Relaxed structures: Pm-3m CoAl(110) on P-3m1 PtSe2(0001)

12 cells of CoAl(110) on 11 of PtSe2(0001), with [1-11] along [5-4-10]; the film is strained by +2.5% and −3.9% in the plane and +0.8% along its normal. The learned potential PET-MAD placed the film on the substrate, for up to three pairs of terminations. DFT then relaxed up to 6 Å on each side of the interface, with the rest of the substrate held and the rest of the film rigid, and the same atoms of each slab alone.

The interface (72 Al, 72 Co, 33 Pt and 66 Se atoms), relaxed in r2SCAN+rVV10:
243
Lattice="-1.8651 9.6915 0 -13.056 -3.2305 0 0 0 40.32" pbc="T T F"
Se -11.185 -2.155 7.44
Se -13.051 1.076 7.44
Se -9.32 1.076 7.44
Se -5.59 1.076 7.44
Se -1.86 1.076 7.44
Se -11.185 4.306 7.44
Se -7.455 4.306 7.44
Se -3.725 4.306 7.44
Se -9.32 7.537 7.44
Se -5.59 7.537 7.44
Se -1.86 7.537 7.44
Pt -11.186 -0.001 8.745
Pt -7.455 -0.001 8.745
Pt -3.725 -0.001 8.745
Pt -13.051 3.23 8.745
Pt -9.32 3.23 8.745
Pt -5.59 3.229 8.745
Pt -1.86 3.229 8.745
Pt -14.916 6.46 8.745
Pt -11.186 6.46 8.745
Pt -7.455 6.46 8.745
Pt -3.725 6.46 8.745
Se -13.053 -1.078 10.031
Se -9.323 -1.078 10.031
Se -5.593 -1.078 10.031
Se -11.188 2.152 10.031
Se -7.458 2.152 10.031
Se -3.728 2.152 10.031
Se -13.053 5.383 10.031
Se -9.323 5.383 10.031
Se -5.593 5.383 10.031
Se -1.862 5.383 10.031
Se -3.728 8.614 10.031
Se -11.191 -2.154 12.731
Se -13.056 1.077 12.731
Se -9.326 1.077 12.731
Se -5.595 1.077 12.731
Se -1.865 1.077 12.731
Se -11.191 4.307 12.731
Se -7.461 4.307 12.731
Se -3.73 4.307 12.731
Se -9.326 7.538 12.731
Se -5.595 7.538 12.731
Se -1.865 7.538 12.731
Pt -11.191 0 14.033
Pt -7.461 0 14.033
Pt -3.73 0 14.033
Pt 0 0 14.033
Pt -13.056 3.231 14.033
Pt -9.326 3.23 14.033
Pt -5.595 3.23 14.033
Pt -1.865 3.231 14.033
Pt -11.191 6.461 14.033
Pt -7.461 6.461 14.033
Pt -3.73 6.461 14.033
Se -13.056 -1.077 15.336
Se -9.326 -1.077 15.336
Se -5.595 -1.077 15.336
Se -11.191 2.154 15.336
Se -7.461 2.154 15.336
Se -3.73 2.154 15.336
Se -13.056 5.384 15.336
Se -9.326 5.384 15.336
Se -5.595 5.384 15.336
Se -1.865 5.384 15.336
Se -3.73 8.615 15.336
Se -9.264 1.135 17.762
Se -5.537 1.062 17.767
Se -7.489 4.323 17.774
Se -3.638 4.337 17.834
Se -9.296 7.48 17.817
Se -11.169 -2.115 17.946
Se -5.604 7.552 17.873
Se -13.086 1.048 18.05
Se -1.842 1.018 18.025
Se -11.218 4.272 17.979
Se -1.771 7.562 18.062
Pt -7.427 0.02 19.022
Pt -5.589 3.233 18.992
Pt -11.124 0.016 19.133
Pt -7.466 6.439 19.14
Pt -3.732 6.42 19.149
Pt -3.772 -0.015 19.223
Pt -9.295 3.199 19.152
Pt -11.128 6.476 19.188
Pt -1.9 3.218 19.284
Pt -14.896 6.465 19.297
Pt -12.996 3.237 19.374
Se -5.656 5.253 20.448
Se -5.672 -1.071 20.473
Se -9.213 -0.973 20.452
Se -7.356 2.16 20.465
Se -3.848 2.251 20.517
Se -9.281 5.296 20.511
Se -11.104 2.007 20.615
Se -12.931 5.596 20.706
Se -4.075 8.345 20.705
Se -1.828 5.549 20.786
Se -0.377 1.931 20.864
Al -10.276 -1.215 22.816
Co -5.744 -0.989 22.751
Co -8.276 0.118 22.807
Al -3.688 0.329 22.819
Co -10.73 1.27 22.829
Al -6.207 1.423 22.771
Al -8.7 2.562 22.787
Co -4.149 2.717 22.768
Co -6.682 3.877 22.785
Al -2.155 4.035 22.85
Co -9.179 5.007 22.769
Al -4.618 5.178 22.794
Al -7.119 6.303 22.792
Co -2.579 6.492 22.842
Al -9.651 7.386 22.822
Co -5.085 7.612 22.797
Co -12.243 -2.606 22.863
Al -12.679 -0.099 22.853
Co -1.632 1.648 22.854
Co -13.216 2.255 22.88
Al -11.189 3.666 22.852
Al -13.693 4.621 22.898
Co -11.715 6.056 22.859
Al -3.042 8.962 22.856
Co -9.023 -1.791 24.831
Co -11.482 -0.689 24.849
Al -6.993 -0.442 24.769
Co -2.46 -0.186 24.847
Al -9.466 0.648 24.793
Co -4.965 0.887 24.815
Al -0.438 1.166 24.829
Al -11.953 1.729 24.831
Co -7.451 1.979 24.801
Al -2.94 2.22 24.807
Co -9.928 3.086 24.833
Al -5.432 3.314 24.757
Al -7.904 4.414 24.769
Co -3.405 4.638 24.835
Al -10.406 5.494 24.803
Co -5.881 5.75 24.813
Al -1.391 5.986 24.838
Al -12.896 6.555 24.837
Co -8.38 6.834 24.818
Al -3.87 7.08 24.794
Al -6.355 8.167 24.78
Co -0.913 3.573 24.859
Co -12.431 4.126 24.869
Co -1.85 8.425 24.873
Co -12.264 -2.6 26.836
Al -10.242 -1.25 26.835
Co -5.739 -0.985 26.809
Al -12.729 -0.177 26.842
Co -8.223 0.094 26.813
Al -3.721 0.356 26.825
Co -10.705 1.173 26.826
Al -6.206 1.437 26.814
Co -1.698 1.702 26.834
Co -13.197 2.242 26.839
Al -8.684 2.519 26.819
Co -4.189 2.778 26.814
Al -11.171 3.595 26.837
Co -6.668 3.86 26.805
Al -2.166 4.12 26.836
Al -13.664 4.664 26.849
Co -9.151 4.942 26.815
Al -4.653 5.201 26.821
Co -11.641 6.015 26.831
Al -7.133 6.284 26.817
Co -2.634 6.546 26.829
Al -9.622 7.364 26.822
Co -5.117 7.625 26.819
Al -3.099 8.971 26.84
Co -9.001 -1.793 28.829
Co -11.487 -0.716 28.829
Al -6.981 -0.448 28.842
Co -2.473 -0.178 28.829
Al -9.468 0.629 28.842
Co -4.959 0.899 28.829
Al -0.453 1.168 28.842
Al -11.954 1.706 28.842
Co -7.446 1.976 28.829
Al -2.94 2.244 28.842
Co -9.933 3.052 28.829
Al -5.426 3.321 28.842
Co -0.918 3.591 28.829
Co -12.42 4.129 28.829
Al -7.913 4.398 28.842
Co -3.405 4.668 28.829
Al -10.4 5.475 28.842
Co -5.892 5.745 28.829
Al -1.385 6.013 28.842
Al -12.887 6.552 28.842
Co -8.379 6.821 28.829
Al -3.872 7.09 28.842
Al -6.359 8.167 28.842
Co -1.851 8.437 28.829
Co -12.265 -2.601 30.805
Al -10.245 -1.255 30.843
Co -5.737 -0.986 30.805
Al -12.732 -0.178 30.843
Co -8.224 0.091 30.805
Al -3.717 0.36 30.843
Co -10.711 1.168 30.805
Al -6.204 1.437 30.843
Co -1.696 1.706 30.805
Co -13.198 2.245 30.805
Al -8.691 2.514 30.843
Co -4.183 2.783 30.805
Al -11.178 3.591 30.843
Co -6.67 3.86 30.805
Al -2.163 4.129 30.843
Al -13.664 4.668 30.843
Co -9.156 4.937 30.805
Al -4.649 5.206 30.843
Co -11.643 6.014 30.805
Al -7.136 6.283 30.843
Co -2.628 6.552 30.805
Al -9.623 7.36 30.843
Co -5.115 7.629 30.805
Al -3.095 8.975 30.843
Co -8.997 -1.785 32.754
Co -11.484 -0.709 32.754
Co -2.469 -0.17 32.754
Co -4.956 0.907 32.754
Co -7.443 1.983 32.754
Co -9.93 3.06 32.754
Co -0.915 3.599 32.754
Co -12.417 4.137 32.754
Co -3.402 4.676 32.754
Co -5.889 5.752 32.754
Co -8.376 6.829 32.754
Co -1.848 8.444 32.754
Al -6.977 -0.439 32.92
Al -9.464 0.638 32.92
Al -0.449 1.177 32.92
Al -11.951 1.715 32.92
Al -2.936 2.253 32.92
Al -5.423 3.33 32.92
Al -7.91 4.407 32.92
Al -10.397 5.484 32.92
Al -1.382 6.022 32.92
Al -12.884 6.561 32.92
Al -3.869 7.099 32.92
Al -6.356 8.176 32.92

The strained slab of Pm-3m CoAl(110) alone (72 Al and 72 Co atoms), relaxed in r2SCAN+rVV10:
144
Lattice="-1.8651 9.6915 0 -13.056 -3.2305 0 0 0 24" pbc="T T F"
Al -10.241 -1.264 6.87
Al -12.728 -0.187 6.87
Al -3.713 0.351 6.87
Al -6.2 1.428 6.87
Al -8.687 2.505 6.87
Al -11.174 3.582 6.87
Al -2.159 4.12 6.87
Al -13.661 4.659 6.87
Al -4.646 5.197 6.87
Al -7.133 6.274 6.87
Al -9.62 7.351 6.87
Al -3.091 8.966 6.87
Co -12.262 -2.61 7.059
Co -5.734 -0.995 7.059
Co -8.221 0.082 7.059
Co -10.707 1.159 7.059
Co -1.693 1.697 7.059
Co -13.194 2.236 7.059
Co -4.179 2.774 7.059
Co -6.666 3.851 7.059
Co -9.153 4.928 7.059
Co -11.64 6.005 7.059
Co -2.625 6.543 7.059
Co -5.112 7.62 7.059
Co -8.999 -1.805 8.998
Co -11.486 -0.728 8.998
Al -6.978 -0.459 8.976
Co -2.471 -0.189 8.998
Al -9.465 0.618 8.976
Co -4.958 0.887 8.998
Al -0.45 1.157 8.976
Al -11.952 1.695 8.976
Co -7.444 1.964 8.998
Al -2.937 2.233 8.976
Co -9.931 3.041 8.998
Al -5.424 3.31 8.976
Co -0.916 3.58 8.998
Co -12.418 4.118 8.998
Al -7.911 4.387 8.976
Co -3.403 4.657 8.998
Al -10.398 5.464 8.976
Co -5.89 5.733 8.998
Al -1.383 6.002 8.976
Al -12.884 6.541 8.976
Co -8.377 6.81 8.998
Al -3.87 7.079 8.976
Al -6.357 8.156 8.976
Co -1.849 8.425 8.998
Co -12.263 -2.613 10.997
Al -10.242 -1.267 10.983
Co -5.735 -0.997 10.997
Al -12.729 -0.19 10.983
Co -8.222 0.079 10.997
Al -3.714 0.348 10.983
Co -10.709 1.156 10.997
Al -6.201 1.425 10.983
Co -1.694 1.695 10.997
Co -13.195 2.233 10.997
Al -8.688 2.502 10.983
Co -4.181 2.771 10.997
Al -11.175 3.579 10.983
Co -6.667 3.848 10.997
Al -2.16 4.117 10.983
Al -13.662 4.656 10.983
Co -9.154 4.925 10.997
Al -4.647 5.194 10.983
Co -11.641 6.002 10.997
Al -7.134 6.271 10.983
Co -2.626 6.54 10.997
Al -9.62 7.348 10.983
Co -5.113 7.617 10.997
Al -3.092 8.963 10.983
Co -8.999 -1.806 12.992
Co -11.486 -0.729 12.992
Al -6.979 -0.46 13.005
Co -2.471 -0.191 12.992
Al -9.466 0.617 13.005
Co -4.958 0.886 12.992
Al -0.451 1.155 13.005
Al -11.953 1.693 13.005
Co -7.444 1.963 12.992
Al -2.938 2.232 13.005
Co -9.931 3.04 12.992
Al -5.425 3.309 13.005
Co -0.916 3.578 12.992
Co -12.418 4.117 12.992
Al -7.912 4.386 13.005
Co -3.403 4.655 12.992
Al -10.398 5.462 13.005
Co -5.89 5.732 12.992
Al -1.384 6.001 13.005
Al -12.885 6.539 13.005
Co -8.377 6.809 12.992
Al -3.87 7.078 13.005
Al -6.357 8.154 13.005
Co -1.849 8.424 12.992
Co -12.263 -2.614 14.967
Al -10.243 -1.268 15.006
Co -5.735 -0.998 14.967
Al -12.73 -0.191 15.006
Co -8.222 0.079 14.967
Al -3.715 0.348 15.006
Co -10.709 1.155 14.967
Al -6.202 1.424 15.006
Co -1.694 1.694 14.967
Co -13.196 2.232 14.967
Al -8.689 2.501 15.006
Co -4.181 2.771 14.967
Al -11.176 3.578 15.006
Co -6.668 3.848 14.967
Al -2.161 4.117 15.006
Al -13.663 4.655 15.006
Co -9.155 4.924 14.967
Al -4.648 5.193 15.006
Co -11.642 6.001 14.967
Al -7.135 6.27 15.006
Co -2.627 6.54 14.967
Al -9.621 7.347 15.006
Co -5.114 7.616 14.967
Al -3.094 8.962 15.006
Co -8.995 -1.798 16.916
Co -11.482 -0.721 16.916
Co -2.467 -0.183 16.916
Co -4.954 0.894 16.916
Co -7.441 1.971 16.916
Co -9.928 3.048 16.916
Co -0.913 3.586 16.916
Co -12.415 4.125 16.916
Co -3.4 4.663 16.916
Co -5.887 5.74 16.916
Co -8.374 6.817 16.916
Co -1.846 8.432 16.916
Al -6.975 -0.451 17.083
Al -9.462 0.626 17.083
Al -0.448 1.164 17.083
Al -11.949 1.702 17.083
Al -2.934 2.241 17.083
Al -5.421 3.318 17.083
Al -7.908 4.394 17.083
Al -10.395 5.471 17.083
Al -1.38 6.01 17.083
Al -12.882 6.548 17.083
Al -3.867 7.087 17.083
Al -6.354 8.164 17.083
